Relaxed structures from a DFT study of the reaction Si-OH + NH3 → Si-NH2 + H2O of one molecule with one Si-OH bond in amorphous SiO2 with one OH group to six Si (modelled as Si36O75H6)

They can include metastable forms, forms that only their symmetry keeps from distorting, and reference structures, such as a clean host or a free molecule. Many lattices were held, and may come from another functional. Learned potentials proposed many of the starting structures, and made any amorphous part.

A cell of the film with the gas or its products, at a minimum along the reaction's path (9 H, 1 N, 75 O and 36 Si atoms), relaxed in r2SCAN+rVV10:
121
Lattice="11.7475 0.0264 -0.0917 0.0264 11.8436 -0.0586 -0.0916 -0.0584 12.0127" pbc="T T T"
Si 5.637 10.435 0.023
Si 2.807 6.475 0.092
O 9.11 10.747 0.271
Si 10.014 7.433 0.358
O 2.002 7.855 0.357
O 0.511 9.994 0.443
O 9.654 5.88 0.528
Si 9.492 0.433 0.618
O 2 5.206 0.65
O 11.112 0.499 0.758
Si 10.028 4.328 0.78
O 4.263 6.683 0.78
O 4.985 9.277 0.922
O 6.114 11.718 0.885
Si 2.729 1.576 1.07
O 1.946 0.192 1.296
Si 0.537 11.316 1.365
O 11.46 4.219 1.5
O 1.941 2.815 1.725
O 8.903 3.621 1.712
Si 4.783 7.897 1.731
O 4.178 1.519 1.784
Si 1.303 4.294 1.772
O 10.463 8.09 1.754
O 8.914 0.977 2.033
Si 5.66 0.945 2.071
O 6.651 2.234 2.093
O 6.207 7.489 2.397
Si 8.226 2.369 2.499
O 3.637 8.127 2.849
O 7.439 9.829 2.88
O 0.302 10.938 2.91
H 4.092 3.241 3.135
O 1.618 4.994 3.186
H 6.895 10.589 3.155
Si 10.186 7.839 3.319
Si 7.17 8.335 3.41
O 5.746 0.203 3.504
O 8.605 7.611 3.56
O 10.945 6.479 3.75
O 8.352 2.545 4.112
H 5.45 3.302 4.102
N 4.429 3.38 4.092
O 10.807 9.07 4.136
Si 3.316 8.94 4.212
Si 0.341 10.034 4.246
O 1.721 9.169 4.328
O 4.189 10.26 4.278
H 4.223 4.352 4.366
O 6.913 4.587 4.64
O 3.319 0.686 4.697
O 2.066 2.943 4.735
Si 1.733 4.508 4.722
Si 4.818 11.737 4.767
O 6.45 8.316 4.852
O 9.551 4.674 5.009
Si 10.779 5.678 5.139
Si 8.23 3.787 5.154
H 6.556 5.318 5.178
Si 3.481 2.209 5.269
O 2.973 5.318 5.4
H 3.045 6.291 5.442
O 3.853 7.929 5.422
O 0.357 4.775 5.524
O 5.181 1.617 5.626
O 0.15 10.948 5.559
Si 5.396 7.887 5.976
O 5.774 11.135 5.972
O 10.561 6.763 6.305
O 5.798 6.365 6.404
H 5.613 1.661 6.488
O 8.089 3.423 6.741
O 3.114 2.464 6.864
H 0.062 3.271 6.859
Si 0.016 10.707 7.151
O 5.561 8.842 7.253
Si 6.138 10.361 7.323
O 11.24 2.808 7.377
O 5.023 4.079 7.378
O 10.321 10.138 7.473
O 7.731 10.273 7.535
O 1.149 9.627 7.55
Si 5.66 5.508 7.787
Si 10.059 6.742 7.841
O 0.26 0.253 7.96
Si 3.62 3.511 7.956
O 8.928 7.916 7.989
O 9.533 5.237 8.147
Si 8.309 4.188 8.172
Si 9.011 9.537 8.184
O 2.619 4.759 8.26
O 2.274 7.366 8.251
O 7.057 5.18 8.48
Si -0.001 1.719 8.567
O 5.449 11.122 8.58
Si 1.953 8.88 8.712
O 4.67 6.311 8.765
O 11.322 7.051 8.781
O 3.398 9.557 8.943
Si 3.057 6.156 8.954
O 3.025 0.275 9.302
O 1.317 2.22 9.364
O 3.879 2.755 9.365
O 8.421 3.085 9.352
Si 4.093 10.912 9.438
O 10.574 1.616 9.575
H 11.193 7.173 9.74
O 9.049 9.86 9.776
Si 2.747 1.735 9.919
O 1.158 9.005 10.115
Si 9.454 2.403 10.404
O 2.806 6.165 10.53
O 4.407 10.869 11.014
Si 8.381 9.647 11.229
O 6.785 9.833 11.162
O 10.056 3.578 11.339
O 8.815 1.307 11.424
O 11.201 7.649 11.39
O 2.821 1.774 11.513
Si 0.753 8.621 11.616
O 8.652 8.135 11.746

A cell of the film with the gas or its products, at a minimum along the reaction's path (9 H, 1 N, 75 O and 36 Si atoms), relaxed in r2SCAN+rVV10:
121
Lattice="11.7475 0.0264 -0.0917 0.0264 11.8436 -0.0586 -0.0916 -0.0584 12.0127" pbc="T T T"
Si 2.752 6.469 0.069
Si 5.574 10.449 0.113
O 9.083 10.7 0.299
Si 9.96 7.363 0.364
O 1.925 7.826 0.401
O 0.435 9.966 0.44
O 9.57 5.811 0.481
O 1.965 5.181 0.598
Si 9.445 0.388 0.666
O 4.241 6.747 0.66
O 11.06 0.46 0.841
Si 10.005 4.282 0.805
O 6.036 11.742 0.965
Si 2.696 1.54 1.135
O 4.888 9.339 1.056
O 1.903 0.142 1.308
Si 0.499 11.266 1.391
O 11.43 4.29 1.533
O 1.768 2.742 1.642
O 8.88 3.566 1.743
Si 1.295 4.272 1.737
H 5.251 4.721 1.721
Si 4.731 7.876 1.714
O 10.432 7.968 1.777
O 4.062 1.434 1.988
O 8.841 0.927 2.072
Si 5.577 0.945 2.183
O 6.598 2.201 2.186
N 4.513 4.446 2.368
O 6.169 7.46 2.351
Si 8.183 2.333 2.552
O 3.574 7.959 2.854
O 7.481 9.745 2.875
O 0.308 10.832 2.935
H 4.929 3.74 2.972
H 4.352 5.254 2.97
H 6.968 10.527 3.132
O 1.628 4.96 3.152
Si 10.153 7.722 3.342
Si 7.151 8.253 3.387
O 5.693 0.121 3.589
O 8.564 7.49 3.566
O 10.943 6.39 3.79
O 10.743 8.981 4.149
O 8.338 2.508 4.162
Si 3.231 8.735 4.225
Si 0.286 9.929 4.269
O 4.123 10.067 4.284
O 1.658 9.032 4.367
O 2.205 2.84 4.595
Si 1.854 4.422 4.641
O 6.938 4.575 4.747
O 6.395 8.261 4.816
Si 4.783 11.456 4.756
O 4.896 2.622 4.955
O 3.488 0.559 5.144
H 5.32 3.478 5.128
O 9.624 4.56 5.076
Si 8.254 3.739 5.221
Si 10.868 5.552 5.166
O 3.12 5.137 5.344
H 6.663 5.359 5.257
Si 3.422 2.15 5.41
H 3.196 6.104 5.444
O 3.825 7.773 5.431
O 0.477 4.661 5.48
O 0.107 10.867 5.567
Si 5.377 7.838 5.977
O 5.762 11.246 6.023
O 10.679 6.625 6.353
O 5.848 6.371 6.489
O 8.109 3.386 6.81
O 3.036 2.431 6.969
H 0.181 3.329 7.002
O 5.47 8.897 7.172
Si 0 10.722 7.177
Si 6.13 10.371 7.336
O 4.986 4.081 7.43
O 11.333 2.891 7.515
O 7.719 10.196 7.491
O 1.129 9.649 7.589
O 10.308 10.196 7.565
O 0.283 0.299 7.912
Si 5.647 5.49 7.853
Si 10.112 6.679 7.865
Si 3.585 3.523 8.011
O 9.012 7.893 7.953
Si 8.294 4.157 8.238
O 2.572 4.777 8.243
O 9.506 5.219 8.21
O 2.276 7.397 8.208
Si 9.001 9.507 8.201
Si 0.017 1.71 8.644
O 7.031 5.135 8.555
O 5.489 11.065 8.646
Si 1.938 8.886 8.736
O 4.637 6.308 8.801
O 11.361 6.97 8.827
Si 3.013 6.174 8.938
O 3.376 9.573 8.977
O 3.099 0.309 9.308
O 3.826 2.823 9.445
O 8.408 3.061 9.422
O 1.292 2.134 9.547
Si 4.107 10.905 9.477
O 10.532 1.545 9.577
H 11.203 7.099 9.781
O 8.926 9.797 9.796
Si 2.778 1.724 10.011
O 1.135 8.965 10.137
Si 9.442 2.341 10.444
O 2.701 6.212 10.498
O 4.376 10.847 11.059
Si 8.316 9.602 11.279
O 6.721 9.796 11.287
O 10.083 3.48 11.394
O 11.138 7.618 11.392
O 8.787 1.248 11.456
O 2.96 1.691 11.596
Si 0.693 8.587 11.631
O 8.596 8.091 11.789

A cell of the film with the gas or its products, at a minimum along the reaction's path (9 H, 1 N, 75 O and 36 Si atoms), relaxed in r2SCAN+rVV10:
121
Lattice="11.7475 0.0264 -0.0917 0.0264 11.8436 -0.0586 -0.0916 -0.0584 12.0127" pbc="T T T"
Si 2.685 6.437 -0.04
Si 5.438 10.364 0.006
O 8.979 10.789 0.104
Si 9.908 7.445 0.239
O 1.877 7.802 0.303
O 0.41 9.971 0.342
O 1.865 5.133 0.415
O 9.517 5.898 0.395
Si 9.391 0.457 0.487
O 11.007 0.473 0.681
Si 9.913 4.354 0.657
O 4.144 6.607 0.651
O 5.854 11.693 0.84
O 4.801 9.217 0.937
Si 2.622 1.548 1.03
O 1.843 0.152 1.226
Si 0.431 11.282 1.276
O 11.328 4.287 1.419
O 1.7 2.757 1.532
O 8.763 3.627 1.546
Si 1.188 4.277 1.596
O 10.35 8.079 1.65
Si 4.651 7.777 1.655
O 8.789 1.003 1.895
O 3.993 1.516 1.889
Si 5.491 0.942 2.033
O 6.514 2.201 2.023
O 6.099 7.393 2.28
Si 8.099 2.395 2.379
O 7.35 9.731 2.646
O 3.502 7.899 2.799
O 0.21 10.87 2.819
O 1.638 4.995 2.964
H 6.923 10.527 2.997
Si 10.082 7.789 3.212
Si 7.073 8.26 3.257
O 5.633 0.192 3.479
O 8.504 7.54 3.452
O 10.894 6.454 3.615
O 8.247 2.628 3.982
H 5.355 2.713 4.009
O 3.942 10.176 3.959
Si 3.146 8.79 4.093
O 10.655 9.036 4.051
O 1.562 9.044 4.24
Si 0.209 9.969 4.157
O 2.206 2.977 4.509
Si 1.91 4.568 4.49
O 7.195 4.928 4.463
Si 4.647 11.483 4.574
O 6.328 8.359 4.687
O 3.419 0.67 4.942
O 9.82 4.455 4.91
N 4.999 2.82 4.954
Si 8.315 3.897 5.009
Si 10.898 5.632 5.007
O 3.203 5.298 5.119
H 6.759 5.551 5.069
H 5.166 3.784 5.225
Si 3.429 2.247 5.293
H 3.228 6.256 5.288
O 0.587 4.913 5.367
O 3.781 7.974 5.38
O 0.06 10.92 5.449
Si 5.351 7.928 5.883
O 5.515 11.136 5.87
O 10.56 6.704 6.163
O 5.763 6.412 6.318
H 6.253 1.91 6.627
O 8.064 3.616 6.609
O 3.058 2.477 6.864
H 0.276 3.396 6.886
Si 11.682 10.801 6.966
O 5.559 8.894 7.134
Si 6.059 10.453 7.231
O 7.666 10.382 7.292
O 6.323 1.356 7.423
O 11.386 2.962 7.355
O 4.993 4.143 7.401
O 10.228 10.3 7.442
O 1.009 9.652 7.475
Si 5.609 5.595 7.726
Si 10.018 6.831 7.677
O 8.881 8.01 7.715
O 0.254 0.346 7.791
Si 3.601 3.535 7.942
H 6.958 1.801 7.999
Si 8.89 9.621 8.017
Si 8.267 4.319 8.072
O 9.499 5.353 8.109
O 2.161 7.38 8.095
O 2.573 4.784 8.154
O 7.017 5.301 8.419
Si 0.012 1.774 8.499
O 11.241 7.232 8.633
Si 1.844 8.883 8.597
O 5.434 11.008 8.608
O 4.586 6.415 8.657
Si 2.975 6.205 8.82
O 3.289 9.573 8.755
O 3.049 0.297 9.218
O 8.363 3.147 9.202
O 10.499 1.664 9.406
O 1.276 2.162 9.432
O 3.813 2.816 9.369
Si 4.021 10.858 9.364
H 11.094 7.276 9.597
O 8.779 9.856 9.62
Si 2.75 1.718 9.905
O 1.129 8.989 10.045
Si 9.398 2.451 10.263
O 2.698 6.239 10.388
O 4.213 10.711 10.957
Si 8.214 9.655 11.117
O 9.998 3.614 11.212
O 6.616 9.786 11.182
O 8.764 1.349 11.281
O 11.101 7.649 11.273
O 2.901 1.683 11.495
Si 0.669 8.597 11.527
O 8.559 8.158 11.625

A cell of the film after the reaction, with the volatile product taken out (7 H, 1 N, 74 O and 36 Si atoms), relaxed in r2SCAN+rVV10:
118
Lattice="11.7475 0.0264 -0.0917 0.0264 11.8436 -0.0586 -0.0916 -0.0584 12.0127" pbc="T T T"
Si 2.686 6.454 -0.042
Si 5.484 10.42 -0.034
O 9.01 10.771 0.144
Si 9.916 7.428 0.226
O 1.862 7.811 0.293
O 0.413 9.989 0.321
O 9.531 5.877 0.355
Si 9.398 0.452 0.515
O 1.902 5.146 0.454
O 4.154 6.663 0.619
O 11.016 0.486 0.698
Si 9.935 4.341 0.667
O 5.904 11.733 0.817
O 4.832 9.269 0.88
Si 2.621 1.563 1.018
O 1.856 0.16 1.224
Si 0.442 11.289 1.271
O 11.347 4.316 1.436
O 1.707 2.766 1.551
O 8.791 3.629 1.574
Si 1.204 4.29 1.623
Si 4.666 7.838 1.613
O 10.393 8.037 1.637
O 4.01 1.536 1.847
O 8.793 0.999 1.919
Si 5.51 0.97 2.016
O 6.528 2.229 2.01
O 6.101 7.442 2.258
Si 8.109 2.397 2.395
O 3.513 7.997 2.746
O 7.368 9.765 2.692
O 0.227 10.863 2.811
O 1.645 4.992 3.001
H 6.874 10.547 2.986
Si 10.102 7.766 3.199
Si 7.086 8.278 3.252
O 5.63 0.181 3.438
O 8.516 7.551 3.415
O 10.872 6.413 3.619
H 5.139 3.013 3.868
O 8.243 2.604 4
O 10.7 9.004 4.033
Si 3.184 8.796 4.103
Si 0.23 9.966 4.149
O 4.063 10.136 4.123
O 1.609 9.084 4.249
O 2.126 2.926 4.523
Si 1.864 4.526 4.526
O 7.137 4.875 4.498
Si 4.706 11.53 4.605
O 6.359 8.319 4.696
N 4.922 2.82 4.841
O 3.404 0.638 4.943
Si 8.267 3.854 5.048
O 9.756 4.455 4.955
Si 10.853 5.61 5.021
H 6.72 5.514 5.098
O 3.144 5.237 5.194
Si 3.395 2.229 5.264
H 3.206 6.204 5.297
O 3.787 7.868 5.329
H 5.263 3.594 5.397
O 0.526 4.858 5.382
O 0.05 10.911 5.441
Si 5.344 7.9 5.861
O 5.66 11.316 5.889
O 10.544 6.707 6.162
O 5.792 6.425 6.371
O 8.018 3.548 6.64
O 3.084 2.455 6.85
H 0.154 3.379 6.848
Si 11.684 10.792 6.957
O 5.46 8.957 7.056
Si 6.062 10.456 7.202
O 11.296 2.933 7.345
O 4.993 4.133 7.385
O 7.656 10.331 7.354
O 10.235 10.264 7.426
O 1.038 9.666 7.468
Si 10.014 6.789 7.685
O 0.238 0.339 7.783
Si 5.617 5.574 7.755
O 8.888 7.98 7.764
Si 3.586 3.544 7.915
Si 8.916 9.59 8.048
Si 8.251 4.263 8.092
O 2.563 4.794 8.133
O 9.477 5.312 8.077
O 2.2 7.404 8.092
Si -0.027 1.764 8.489
O 7.011 5.258 8.458
O 5.41 11.134 8.516
O 11.259 7.158 8.629
Si 1.875 8.904 8.593
O 4.59 6.387 8.688
Si 2.972 6.203 8.822
O 3.317 9.603 8.767
O 3.005 0.323 9.201
O 3.796 2.826 9.347
O 8.379 3.143 9.255
Si 4.026 10.922 9.331
O 10.492 1.619 9.427
O 1.249 2.2 9.387
H 11.112 7.238 9.59
O 8.857 9.849 9.649
Si 2.711 1.749 9.885
O 1.138 8.995 10.03
Si 9.402 2.42 10.289
O 2.665 6.228 10.385
O 4.274 10.801 10.914
Si 8.252 9.657 11.134
O 6.655 9.829 11.137
O 10.042 3.556 11.25
O 11.09 7.667 11.244
O 8.755 1.323 11.305
O 2.851 1.714 11.475
Si 0.662 8.608 11.51
O 8.551 8.154 11.653

A cell of the film after the reaction, with the volatile product taken out (7 H, 1 N, 74 O and 36 Si atoms), relaxed in r2SCAN+rVV10:
118
Lattice="11.7475 0.0264 -0.0917 0.0264 11.8436 -0.0586 -0.0916 -0.0584 12.0127" pbc="T T T"
Si 2.67 6.479 -0.048
Si 5.478 10.473 0.002
Si 9.894 7.436 0.235
O 9.013 10.784 0.192
O 9.5 5.885 0.323
O 1.824 7.821 0.294
O 0.382 10.003 0.332
O 1.894 5.152 0.416
Si 9.388 0.471 0.54
Si 9.91 4.355 0.646
O 4.13 6.688 0.629
O 11.008 0.514 0.708
O 4.807 9.293 0.87
O 5.884 11.754 0.897
Si 2.608 1.566 1.022
O 1.84 0.163 1.23
Si 0.423 11.304 1.282
O 11.331 4.344 1.396
O 1.672 2.77 1.516
O 8.78 3.656 1.579
Si 1.187 4.298 1.581
Si 4.647 7.869 1.614
O 10.407 8.001 1.651
O 8.794 1.032 1.941
O 3.974 1.538 1.877
O 6.522 2.257 2.004
Si 5.483 1.023 2.076
O 6.08 7.474 2.263
Si 8.09 2.427 2.398
O 3.493 8.033 2.747
O 7.361 9.786 2.706
O 0.201 10.878 2.822
O 1.622 5.003 2.96
H 6.871 10.573 2.99
Si 10.094 7.756 3.212
Si 7.075 8.297 3.257
O 8.503 7.566 3.41
O 5.633 0.23 3.5
O 10.857 6.405 3.651
O 8.215 2.634 4.009
O 10.689 8.999 4.04
Si 3.167 8.818 4.109
O 4.044 10.163 4.137
Si 0.207 9.976 4.158
O 1.594 9.108 4.261
O 2.205 2.95 4.464
Si 1.902 4.542 4.472
O 7.245 4.966 4.529
H 5.027 3.846 4.645
O 6.352 8.334 4.705
Si 4.73 11.518 4.651
N 4.902 2.846 4.755
O 9.84 4.392 4.981
Si 10.896 5.591 5.044
O 3.484 0.65 5.109
H 5.755 2.441 5.129
Si 8.319 3.878 5.059
O 3.214 5.251 5.084
H 6.788 5.556 5.153
H 3.259 6.214 5.232
Si 3.414 2.258 5.295
O 3.777 7.882 5.325
O 0.598 4.885 5.374
O 0.016 10.914 5.454
Si 5.332 7.899 5.862
O 5.729 11.275 5.898
O 10.565 6.66 6.203
O 5.77 6.414 6.349
O 8.027 3.533 6.636
O 2.972 2.519 6.855
H 0.222 3.377 6.891
Si 11.682 10.803 6.973
O 5.447 8.937 7.076
Si 6.086 10.419 7.23
O 11.327 2.963 7.372
O 4.955 4.128 7.392
O 7.674 10.266 7.394
O 1.069 9.711 7.476
O 10.255 10.246 7.475
Si 5.595 5.564 7.737
Si 10.05 6.736 7.733
O 0.221 0.359 7.785
O 8.948 7.948 7.841
Si 3.531 3.584 7.917
Si 8.229 4.246 8.096
O 2.53 4.853 8.122
O 9.472 5.272 8.112
O 2.215 7.458 8.087
Si 8.945 9.56 8.104
O 6.996 5.255 8.426
Si -0.045 1.772 8.51
O 5.431 11.129 8.524
Si 1.885 8.945 8.615
O 4.589 6.403 8.672
O 11.313 7.051 8.671
Si 2.97 6.249 8.815
O 3.326 9.63 8.832
O 3.036 0.362 9.179
O 8.318 3.121 9.259
O 10.442 1.621 9.409
O 3.735 2.88 9.356
Si 4.046 10.96 9.352
O 1.208 2.171 9.452
H 11.151 7.18 9.624
O 8.868 9.847 9.699
Si 2.697 1.764 9.899
O 1.107 9.018 10.032
Si 9.358 2.412 10.288
O 2.672 6.284 10.379
O 4.295 10.887 10.936
O 10.001 3.556 11.234
O 11.052 7.698 11.24
Si 8.245 9.679 11.18
O 6.653 9.886 11.173
O 8.731 1.318 11.317
O 2.869 1.703 11.484
Si 0.631 8.628 11.512
O 8.517 8.176 11.712

A cell of the film with the gas or its products, at a minimum along the reaction's path (9 H, 1 N, 75 O and 36 Si atoms), relaxed in r2SCAN+rVV10:
121
Lattice="12.0737 -0.1073 0.0112 -0.1102 12.2191 0.2477 0.0128 0.2441 11.6212" pbc="T T T"
Si 12.008 3.453 0.226
O 5.676 4.04 0.2
O 10.547 4.122 0.157
Si 4.116 4.414 0.155
Si 11.196 7.552 0.494
O 11.864 1.901 0.61
O 7.732 2.473 0.636
O 5.068 8.565 0.659
O 2.561 9.354 0.693
Si 7.172 3.976 0.789
O 5.793 0.665 0.945
Si 7.391 0.908 0.877
O 7.674 8.374 0.921
O 10.307 8.753 1.116
O 0.821 4.322 1.36
O 3.475 4.265 1.633
Si 3.912 9.194 1.613
H 0.094 5.947 1.686
O 3.326 0.72 1.813
O 11.769 6.726 1.776
O 10.335 12.09 1.786
Si 11.501 1.023 1.917
Si 8.882 8.721 1.893
Si 4.769 0.007 2.01
O 4.488 10.653 2.033
O 8.049 0.496 2.328
O 7.189 4.477 2.32
O 0.762 0.368 2.392
Si 2.067 4.071 2.399
H 1.244 9.471 2.396
O 8.588 10.182 2.49
Si 9.145 11.653 2.79
Si 2.159 0.999 2.887
H 0.57 8.051 2.871
O 3.443 8.341 2.877
O 1.971 2.599 3.04
O 10.893 1.998 3.066
O 8.954 7.608 3.067
N 1.004 8.924 3.231
O 5.335 0.34 3.486
O 1.868 5.153 3.55
Si 7.366 3.944 3.835
H 0.293 9.401 3.79
O 8.877 3.422 4.026
O 6.34 2.728 4.052
O 2.499 0.31 4.291
Si 2.494 8.527 4.338
O 9.777 11.632 4.288
Si 10.302 2.755 4.362
Si 9.541 7.607 4.577
Si 5.751 1.372 4.656
O 10.763 6.556 4.692
O 11.312 3.959 4.757
O 3.299 9.86 4.808
O 7.032 5.134 4.859
O 2.967 7.052 4.906
O 10.097 9.097 4.883
Si 2.295 5.615 5.054
O 4.394 1.72 5.484
Si 9.642 10.532 5.474
O 6.84 0.659 5.632
O 10.149 1.758 5.63
Si 11.395 5.352 5.577
O 8.376 7.257 5.625
O 5.654 10.484 5.647
Si 3.134 0.709 5.721
O 1.303 8.714 5.659
O 3.347 4.637 5.768
O 0.878 5.754 5.876
H 3.151 3.735 6.045
O 8.118 10.568 5.97
Si 7.291 6.147 6.089
H 1.113 7.882 6.112
Si 4.135 10.209 6.116
Si 6.78 11.343 6.396
O 1.993 1.553 6.468
O 5.92 6.88 6.503
O 3.594 11.62 6.731
O 10.512 10.806 6.794
H 1.097 9.943 6.881
O 10.577 5.271 6.967
Si 10.233 1.874 7.25
O 4.235 8.97 7.16
O 7.94 5.329 7.338
O 1.175 10.742 7.457
O 11.78 2.187 7.627
Si 5.352 7.885 7.643
O 9.305 3.101 7.745
Si 1.244 1.868 7.859
Si 9.343 4.713 7.856
O 9.691 0.526 7.963
O 6.604 11.278 8.023
O 6.672 8.676 8.181
Si 10.017 11.177 8.307
O 2.083 3.107 8.461
O 4.596 6.979 8.738
O 1.307 0.581 8.813
Si 7.199 10.029 8.894
O 8.813 10.232 8.855
Si 0.806 11.227 8.926
O 2.381 5.633 9.217
O 11.287 10.964 9.265
O 9.592 5.125 9.388
Si 2.12 4.112 9.703
Si 3.418 6.751 9.8
O 2.667 8.136 10.081
O 1.613 10.508 10.108
O 0.668 4.003 10.419
O 6.697 9.98 10.458
O 6.562 7.358 10.597
O 3.298 3.696 10.752
Si 9.633 5.407 10.96
H 7.034 6.588 10.953
Si 1.809 9.175 10.957
O 3.951 6.168 11.223
O 10.235 6.888 11.189
H 7.44 11.716 11.235
O 8.041 0.274 11.302
O 0.363 8.511 11.27
Si 6.478 8.692 11.487
O 8.121 5.25 11.551

A cell of the film with the gas or its products, at a minimum along the reaction's path (9 H, 1 N, 75 O and 36 Si atoms), relaxed in r2SCAN+rVV10:
121
Lattice="12.0737 -0.1073 0.0112 -0.1102 12.2191 0.2477 0.0128 0.2441 11.6212" pbc="T T T"
O 8.182 5 0.118
Si 4.159 4.435 0.25
O 5.729 4.099 0.264
O 10.611 4.064 0.28
Si -0.002 3.512 0.36
H 11.859 10.554 0.425
O 7.739 2.475 0.744
Si 11.349 7.463 0.712
O 2.927 9.345 0.702
N 0.74 10.459 0.715
H 1.268 11.332 0.693
O 11.91 1.856 0.773
O 8.007 8.318 0.78
O 5.408 8.455 0.792
Si 7.302 0.929 0.931
Si 7.193 3.984 0.92
O 5.686 0.807 1.014
O 10.524 8.718 1.342
O 0.896 4.257 1.509
Si 4.23 9.178 1.606
O 3.552 4.209 1.735
H 0.684 10.184 1.7
O 3.201 0.434 1.881
H 0.197 5.855 1.9
Si 9.017 8.691 1.946
O 10.272 12.137 1.901
O 11.879 6.634 2.013
Si 11.456 1.035 2.089
O 4.788 10.634 2.064
Si 4.647 12.21 2.311
O 7.923 0.426 2.369
Si 2.164 3.998 2.529
O 7.149 4.443 2.463
O 8.607 10.149 2.485
O 0.674 0.352 2.623
O 3.878 8.304 2.917
Si 9.058 11.639 2.851
Si 2.139 0.89 3.018
O 2.091 2.502 3.112
O 8.931 7.606 3.145
H 0.793 7.805 3.074
O 10.847 2.031 3.205
O 5.234 0.392 3.544
O 1.271 8.537 3.517
O 1.995 5.061 3.704
Si 7.31 3.919 3.983
Si 2.769 8.362 4.103
O 6.264 2.723 4.21
O 8.813 3.382 4.182
O 2.501 0.24 4.428
O 9.615 11.638 4.377
Si 10.26 2.772 4.513
Si 9.478 7.611 4.671
Si 5.692 1.341 4.763
O 10.678 6.551 4.821
O 11.256 3.984 4.898
O 6.993 5.103 5.013
O 2.97 7.049 5.026
O 10.031 9.097 4.998
O 3.053 9.659 5.024
Si 2.276 5.611 5.214
Si 9.529 10.521 5.547
O 6.818 0.569 5.646
O 4.383 1.608 5.679
Si 11.358 5.387 5.706
O 8.282 7.274 5.693
O 5.484 10.452 5.69
O 10.148 1.771 5.783
Si 3.089 0.644 5.873
O 3.254 4.633 6.03
O 0.84 5.788 5.951
O 8.005 10.463 6.043
Si 7.255 6.14 6.221
Si 3.993 10.108 6.243
Si 6.664 11.262 6.428
O 1.938 1.496 6.598
O 5.857 6.812 6.649
H 2.947 4.109 6.781
H 0.189 10.647 6.941
O 10.43 10.871 6.851
O 3.459 11.511 6.877
O 10.59 5.306 7.125
O 4.188 8.904 7.298
Si 10.225 1.919 7.399
O 7.955 5.375 7.478
O 0.996 10.773 7.463
O 11.774 2.214 7.787
Si 5.31 7.832 7.786
O 9.307 3.148 7.897
Si 1.241 1.889 7.99
Si 9.354 4.763 8.014
O 9.668 0.571 8.104
O 6.518 11.235 8.059
O 6.655 8.649 8.225
Si 9.974 11.222 8.396
O 2.107 3.155 8.531
O 4.582 6.967 8.923
Si 7.172 10.011 8.917
O 8.783 10.248 8.882
O 1.301 0.61 8.969
Si 0.785 11.258 8.994
O 11.257 10.998 9.347
O 2.355 5.669 9.383
O 9.609 5.168 9.55
Si 2.157 4.13 9.82
Si 3.368 6.826 9.979
O 1.68 10.433 10.003
O 2.671 8.211 10.255
O 6.745 9.944 10.493
O 0.732 3.914 10.561
O 6.746 7.295 10.562
O 3.369 3.71 10.826
H 7.148 6.499 10.947
Si 9.699 5.393 11.133
Si 1.798 9.311 11.181
O 7.91 0.299 11.333
H 7.341 11.71 11.298
O 3.931 6.198 11.386
O 10.326 6.843 11.43
O 0.509 8.31 11.43
Si 6.713 8.614 11.477

A cell of the film with the gas or its products, at a minimum along the reaction's path (9 H, 1 N, 75 O and 36 Si atoms), relaxed in r2SCAN+rVV10:
121
Lattice="12.0737 -0.1073 0.0112 -0.1102 12.2191 0.2477 0.0128 0.2441 11.6212" pbc="T T T"
O 5.684 4.149 0.107
O 10.57 4.146 0.118
Si 12.029 3.477 0.188
Si 11.228 7.532 0.518
O 5.179 8.637 0.502
O 11.881 1.922 0.554
O 7.704 2.518 0.562
Si 7.163 4.026 0.732
O 2.636 9.248 0.703
O 5.774 0.713 0.849
Si 7.376 0.949 0.784
O 7.769 8.37 0.812
O 10.374 8.771 1.115
O 0.843 4.323 1.339
Si 4.049 9.218 1.482
O 3.495 4.267 1.557
O 3.304 0.731 1.744
H 0.071 5.909 1.693
O 10.329 12.129 1.722
O 11.714 6.668 1.8
Si 8.925 8.744 1.839
Si 4.764 0.054 1.922
Si 11.495 1.055 1.864
O 4.518 10.69 1.954
O 8.027 0.52 2.232
O 7.15 4.493 2.273
O 0.75 0.415 2.372
Si 2.105 4.088 2.359
O 8.58 10.212 2.394
Si 9.128 11.683 2.71
Si 2.161 1.02 2.846
O 3.822 8.29 2.787
O 10.882 2.038 3.002
O 2.018 2.626 3.026
O 8.935 7.643 3.025
H 0.644 7.867 3.131
O 5.324 0.385 3.396
H 0.825 9.492 3.424
O 1.96 5.201 3.496
N 1.127 8.561 3.705
Si 7.356 3.968 3.787
O 6.335 2.751 4.033
O 8.871 3.454 3.959
Si 2.79 8.385 4.046
O 2.517 0.309 4.239
O 9.735 11.669 4.217
Si 10.297 2.792 4.302
Si 9.531 7.64 4.532
Si 5.748 1.379 4.596
O 10.716 6.553 4.649
O 11.315 3.986 4.699
O 7.037 5.16 4.813
O 10.099 9.125 4.822
O 3.16 9.7 4.903
Si 2.308 5.617 5.032
O 3.012 7.063 4.957
Si 9.64 10.56 5.398
O 6.841 0.622 5.529
O 4.404 1.696 5.455
Si 11.388 5.377 5.527
O 5.595 10.463 5.549
O 10.143 1.803 5.575
O 8.353 7.304 5.575
H 0.467 8.515 5.584
Si 3.135 0.698 5.679
O 3.335 4.627 5.763
O 0.881 5.758 5.81
O 8.104 10.536 5.876
Si 7.3 6.169 6.044
H 3.097 3.76 6.112
Si 4.101 10.168 6.107
Si 6.757 11.305 6.284
O 1.999 1.529 6.448
O 5.908 6.861 6.473
O 0.343 8.47 6.563
O 10.529 10.89 6.7
O 3.561 11.59 6.675
H 0.827 7.677 6.835
O 10.613 5.282 6.94
Si 10.224 1.901 7.195
O 4.265 8.973 7.182
O 7.969 5.36 7.288
H 0.855 9.817 7.256
O 11.779 2.153 7.589
Si 5.378 7.87 7.626
O 1.255 10.645 7.647
O 9.323 3.136 7.714
Si 1.253 1.882 7.834
Si 9.367 4.747 7.824
O 9.641 0.561 7.887
O 6.592 11.245 7.912
O 6.722 8.65 8.111
Si 10.031 11.232 8.219
O 2.059 3.176 8.379
O 4.613 6.985 8.732
O 8.853 10.237 8.719
O 1.361 0.636 8.842
Si 7.247 10.026 8.778
Si 0.808 11.288 9.038
O 2.348 5.714 9.158
O 11.264 11.082 9.234
O 9.605 5.163 9.356
Si 2.119 4.178 9.629
Si 3.389 6.829 9.755
O 2.665 8.246 9.975
O 1.503 10.604 10.316
O 0.691 4.043 10.384
O 6.797 9.998 10.352
O 6.642 7.355 10.498
O 3.329 3.774 10.645
Si 9.658 5.442 10.93
H 7.115 6.59 10.866
Si 1.812 9.184 10.983
H 7.467 11.759 11.132
O 8.031 0.338 11.199
O 3.881 6.253 11.2
O 10.251 6.919 11.171
O 0.427 8.414 11.292
Si 6.597 8.705 11.363
O 8.147 5.288 11.526
Si 4.128 4.728 11.7
